Relaxed surfaces of Y2Ir (Pnma)

Miller indices refer to the conventional cell with roughly a = 7.2 Å, b = 4.6 Å, c = 8.8 Å. A slab's termination, or an adsorbate's site, needn't be the most stable one. Unless it was free, the lattice is the bulk crystal's, which may come from another functional.

A (001) slab with N added as an adsorbate (8 Ir, 1 N and 16 Y atoms), relaxed in r2SCAN with the first 12 atoms held:
25
Lattice="4.6057 7.2321 0 -4.6057 7.2321 0 0 0 22.544" pbc="T T F"
Y -1.151 7.344 6.42
Y 3.454 7.344 6.42
Y 1.151 4.571 7.062
Y 1.151 11.803 7.062
Ir -3.454 8.943 7.156
Ir 1.151 8.943 7.156
Y -1.151 2.596 8.543
Y -1.151 9.828 8.543
Ir -1.151 5.475 8.615
Ir 3.454 5.475 8.615
Y -3.454 7.276 9.235
Y 1.151 7.276 9.235
Y 1.151 3.752 10.685
Y 1.151 10.966 10.809
Ir -1.212 1.952 11.426
Y -1.19 6.365 11.409
Y 3.493 6.365 11.409
Ir -1.09 9.184 11.426
Ir 1.151 5.444 12.704
Ir -3.454 5.514 12.82
Y 1.151 8.225 12.979
Y -3.454 8.543 13.04
Y -1.023 3.817 13.63
Y -1.28 11.049 13.63
N 1.151 3.411 13.854

A (001) slab with N added as an adsorbate (8 Ir, 1 N and 16 Y atoms), relaxed in r2SCAN with the first 12 atoms held:
25
Lattice="4.6057 7.2321 0 -4.6057 7.2321 0 0 0 22.544" pbc="T T F"
Y -1.151 7.344 6.42
Y 3.454 7.344 6.42
Y 1.151 4.571 7.062
Y 1.151 11.803 7.062
Ir -3.454 8.943 7.156
Ir 1.151 8.943 7.156
Y -1.151 2.596 8.543
Y -1.151 9.828 8.543
Ir -1.151 5.475 8.615
Ir 3.454 5.475 8.615
Y -3.454 7.276 9.235
Y 1.151 7.276 9.235
Y 1.151 3.834 10.745
Y 1.152 11.042 10.677
Y -1.048 6.462 11.426
Y 3.351 6.461 11.427
Ir -1.175 2.102 11.46
Ir -1.127 9.334 11.461
Ir -3.454 5.845 12.521
Ir 1.151 5.471 12.826
Y -3.454 8.557 12.91
Y 1.152 8.405 13.176
Y -1.668 3.961 13.755
Y -0.634 11.193 13.755
N 1.153 10.196 14.378

A (001) slab with N added as an adsorbate (8 Ir, 1 N and 16 Y atoms), relaxed in r2SCAN with the first 12 atoms held:
25
Lattice="4.6057 7.2321 0 -4.6057 7.2321 0 0 0 22.544" pbc="T T F"
Y -1.151 7.344 6.42
Y 3.454 7.344 6.42
Y 1.151 4.571 7.062
Y 1.151 11.803 7.062
Ir -3.454 8.943 7.156
Ir 1.151 8.943 7.156
Y -1.151 2.596 8.543
Y -1.151 9.828 8.543
Ir -1.151 5.475 8.615
Ir 3.454 5.475 8.615
Y -3.454 7.276 9.235
Y 1.151 7.276 9.235
Y 1.193 3.572 10.824
Y 1.11 10.804 10.824
Y -1.151 6.225 11.318
Ir -1.151 9.073 11.404
Y 3.454 6.333 11.486
Ir -1.151 1.912 11.558
Ir -3.414 5.364 12.803
Ir 1.112 5.364 12.803
Y -3.192 8.161 13.264
Y 0.889 8.161 13.264
Y -1.151 3.796 13.574
N -1.151 8.951 13.74
Y -1.151 11.083 13.832

A (001) slab (8 Ir and 16 Y atoms), relaxed in r2SCAN with the first 12 atoms held:
24
Lattice="4.6057 7.2321 0 -4.6057 7.2321 0 0 0 22.544" pbc="T T F"
Y -1.151 7.344 6.42
Y 3.454 7.344 6.42
Y 1.151 4.571 7.062
Y 1.151 11.803 7.062
Ir -3.454 8.943 7.156
Ir 1.151 8.943 7.156
Y -1.151 2.596 8.543
Y -1.151 9.828 8.543
Ir -1.151 5.475 8.615
Ir 3.454 5.475 8.615
Y -3.454 7.276 9.235
Y 1.151 7.276 9.235
Y 1.151 3.698 10.797
Y 1.152 10.929 10.8
Y -1.152 6.397 11.367
Y 3.455 6.396 11.368
Ir -1.151 2.004 11.6
Ir -1.151 9.237 11.6
Ir -3.454 5.503 12.769
Ir 1.151 5.504 12.767
Y -3.454 8.285 13.06
Y 1.152 8.283 13.064
Y -1.15 3.97 13.619
Y -1.152 11.201 13.619
